Relaxed structures: P63/mmc Zr(10-11) on R-3m NaRhO2(10-14)

4 cells of Zr(10-11) on 4 of NaRhO2(10-14), with [11-2-3] along [1-210]; the film is strained by +3.2% and −1.4% in the plane and −1.0% along its normal. The learned potential PET-MAD placed the film on the substrate, for up to three pairs of terminations. DFT then relaxed up to 6 Å on each side of the interface, with the rest of the substrate held and the rest of the film rigid, and the same atoms of each slab alone.

The interface (Na36O72Rh36Zr40), relaxed in r2SCAN+rVV10:
184
Lattice="-6.2216 0 0 -3.1108 -12.3977 0 0 0 43.2" pbc="T T F"
O -7.783 -10.717 6.795
O -4.672 -10.717 6.795
Na -6.224 -6.282 6.76
Na -3.113 -6.282 6.76
O -4.672 -4.518 6.795
O -1.561 -4.518 6.795
Na -6.224 -0.083 6.76
Na -3.113 -0.083 6.76
Rh -6.229 -9.421 6.923
Rh -3.118 -9.421 6.923
Rh -6.229 -3.222 6.923
Rh -3.118 -3.222 6.923
O -7.784 -8.034 7.012
O -4.673 -8.034 7.012
O -4.673 -1.835 7.012
O -1.562 -1.835 7.012
O -6.224 -9.195 8.91
O -3.113 -9.195 8.91
O -6.224 -2.996 8.91
O -3.113 -2.996 8.91
Na -7.78 -10.972 9.065
Na -4.669 -10.972 9.065
Rh -7.78 -7.838 9.069
Rh -4.669 -7.838 9.069
Na -4.669 -4.773 9.065
Na -1.558 -4.773 9.065
Rh -4.669 -1.639 9.069
Rh -1.559 -1.639 9.069
O -6.224 -6.493 9.194
O -3.114 -6.493 9.194
O -6.224 -0.294 9.194
O -3.114 -0.294 9.194
O -7.778 -7.637 11.146
O -4.667 -7.637 11.146
O -4.667 -1.438 11.146
O -1.556 -1.438 11.146
Na -6.222 -9.371 11.265
Na -3.111 -9.371 11.265
Rh -6.223 -6.273 11.255
Rh -3.112 -6.273 11.255
Na -6.222 -3.173 11.265
Na -3.111 -3.173 11.265
Rh -6.223 -0.074 11.255
Rh -3.112 -0.074 11.255
O -7.777 -11.107 11.381
O -4.666 -11.107 11.381
O -4.666 -4.909 11.381
O -1.555 -4.909 11.381
O -6.222 -12.264 13.305
O -3.111 -12.264 13.305
O -6.222 -6.065 13.305
O -3.111 -6.065 13.305
Rh -7.777 -10.905 13.441
Rh -4.666 -10.905 13.441
Na -7.777 -7.806 13.441
Na -4.666 -7.806 13.441
Rh -4.666 -4.706 13.441
Rh -1.555 -4.706 13.441
Na -4.666 -1.607 13.441
Na -1.555 -1.607 13.441
O -6.222 -9.546 13.577
O -3.111 -9.546 13.577
O -6.222 -3.347 13.577
O -3.111 -3.347 13.577
O -7.777 -10.703 15.501
O -4.666 -10.703 15.501
O -4.666 -4.504 15.501
O -1.555 -4.504 15.501
Rh -6.222 -9.344 15.636
Rh -3.111 -9.344 15.636
Na -6.222 -6.245 15.636
Na -3.111 -6.245 15.636
Rh -6.222 -3.145 15.636
Rh -3.111 -3.145 15.636
Na -6.222 -0.046 15.636
Na -3.111 -0.046 15.636
O -7.777 -7.985 15.772
O -4.666 -7.985 15.772
O -4.666 -1.786 15.772
O -1.555 -1.786 15.772
O -6.222 -9.142 17.696
O -3.111 -9.142 17.696
O -6.222 -2.943 17.696
O -3.111 -2.943 17.696
Na -7.777 -10.882 17.832
Na -4.666 -10.882 17.832
Rh -7.777 -7.783 17.832
Rh -4.666 -7.783 17.832
Na -4.666 -4.683 17.832
Na -1.555 -4.683 17.832
Rh -4.666 -1.584 17.832
Rh -1.555 -1.584 17.832
O -6.222 -6.424 17.968
O -3.111 -6.424 17.968
O -6.222 -0.225 17.968
O -3.111 -0.225 17.968
O -7.776 -7.585 19.883
O -4.665 -7.585 19.884
O -4.671 -1.379 19.881
O -1.56 -1.381 19.883
Na -6.226 -9.333 20.02
Na -3.114 -9.333 20.018
Rh -6.219 -6.24 20.034
Rh -3.109 -6.24 20.033
Na -6.222 -3.137 20
Na -3.11 -3.137 20.001
Rh -6.228 -0.038 20.044
Rh -3.117 -0.039 20.046
O -7.782 -11.087 20.233
O -4.673 -11.087 20.245
O -4.664 -4.887 20.206
O -1.554 -4.888 20.2
O -6.238 -12.296 22.101
O -3.123 -12.295 22.091
O -6.215 -6.083 22.08
O -3.103 -6.083 22.077
Na -7.784 -7.873 22.229
Na -4.674 -7.872 22.234
Rh -4.655 -4.696 22.231
Rh -1.544 -4.693 22.227
Na -4.666 -1.679 22.207
Na -1.557 -1.68 22.213
Rh -7.795 -10.892 22.265
Rh -4.687 -10.896 22.27
O -6.236 -9.576 22.301
O -3.131 -9.575 22.291
O -6.211 -3.363 22.259
O -3.103 -3.364 22.262
Na -0.059 -0.014 24.245
Na -6.203 -6.255 24.272
Na -3.1 -6.255 24.262
Na -3.164 -0.023 24.28
O -4.631 -4.515 24.408
O -1.516 -4.492 24.377
O -7.824 -10.679 24.477
O -4.73 -10.684 24.546
Rh -6.264 -9.286 24.717
Rh -3.154 -9.294 24.701
O -7.814 -7.907 24.661
O -4.688 -7.912 24.717
Rh -6.172 -3.145 24.666
Rh -3.075 -3.146 24.673
O -4.631 -1.714 25.044
O -1.542 -1.709 25.019
Zr -8.049 -10.813 26.646
Zr -4.527 -4.512 26.615
Zr -1.46 -4.485 26.572
Zr -4.864 -10.87 26.734
Zr -7.724 -7.761 26.738
Zr -4.584 -7.791 26.795
Zr -3.129 -1.651 26.826
Zr -6.252 -1.558 26.754
Zr -6.074 -5.875 28.878
Zr -6.928 -12.037 29.03
Zr -6.288 -8.973 29.078
Zr -2.912 -6.361 29.082
Zr -4.923 -2.779 29.117
Zr -3.229 -9.615 29.265
Zr -1.825 -3.248 29.302
Zr -0.755 -0.281 29.394
Zr -5.415 -10.704 31.401
Zr -4.637 -7.604 31.401
Zr -3.86 -4.505 31.401
Zr -3.082 -1.405 31.401
Zr -8.5 -11.541 31.803
Zr -7.722 -8.441 31.803
Zr -6.945 -5.342 31.803
Zr -6.167 -2.242 31.803
Zr -3.665 -9.497 33.826
Zr -2.887 -6.398 33.826
Zr -2.109 -3.298 33.826
Zr -1.332 -0.199 33.826
Zr -6.75 -10.364 34.279
Zr -5.973 -7.264 34.279
Zr -5.195 -4.165 34.279
Zr -4.417 -1.065 34.279
Zr -9.033 -11.381 36.169
Zr -8.255 -8.282 36.169
Zr -7.478 -5.182 36.169
Zr -6.7 -2.083 36.169
Zr -5.834 -12.263 36.518
Zr -5.056 -9.164 36.518
Zr -4.279 -6.064 36.518
Zr -3.501 -2.965 36.518

The strained slab of P63/mmc Zr(10-11) alone (Zr40), relaxed in r2SCAN+rVV10:
40
Lattice="-6.2216 0 0 -3.1108 -12.3977 0 0 0 23.04" pbc="T T F"
Zr -8.166 -9.961 6.594
Zr -7.394 -6.86 6.599
Zr -6.611 -3.763 6.595
Zr -5.841 -0.66 6.6
Zr -2.695 -1.562 6.949
Zr -5.024 -10.862 6.957
Zr -4.248 -7.761 6.952
Zr -3.469 -4.663 6.958
Zr -7.295 -11.86 8.867
Zr -6.517 -8.761 8.866
Zr -5.741 -5.662 8.867
Zr -4.961 -2.562 8.866
Zr -3.396 -9.647 9.266
Zr -2.619 -6.548 9.268
Zr -1.841 -3.447 9.266
Zr -1.064 -0.349 9.269
Zr -5.525 -10.719 11.323
Zr -4.747 -7.62 11.323
Zr -3.969 -4.521 11.323
Zr -3.192 -1.421 11.323
Zr -8.61 -11.556 11.725
Zr -7.832 -8.457 11.725
Zr -7.054 -5.358 11.725
Zr -6.277 -2.258 11.725
Zr -3.774 -9.513 13.748
Zr -2.997 -6.413 13.748
Zr -2.219 -3.314 13.748
Zr -1.441 -0.215 13.748
Zr -6.86 -10.379 14.201
Zr -6.082 -7.28 14.201
Zr -5.305 -4.181 14.201
Zr -4.527 -1.081 14.201
Zr -2.921 -11.397 16.092
Zr -2.143 -8.297 16.092
Zr -1.366 -5.198 16.092
Zr -0.588 -2.099 16.092
Zr -5.944 -12.279 16.441
Zr -5.166 -9.179 16.441
Zr -4.388 -6.08 16.441
Zr -3.611 -2.981 16.441
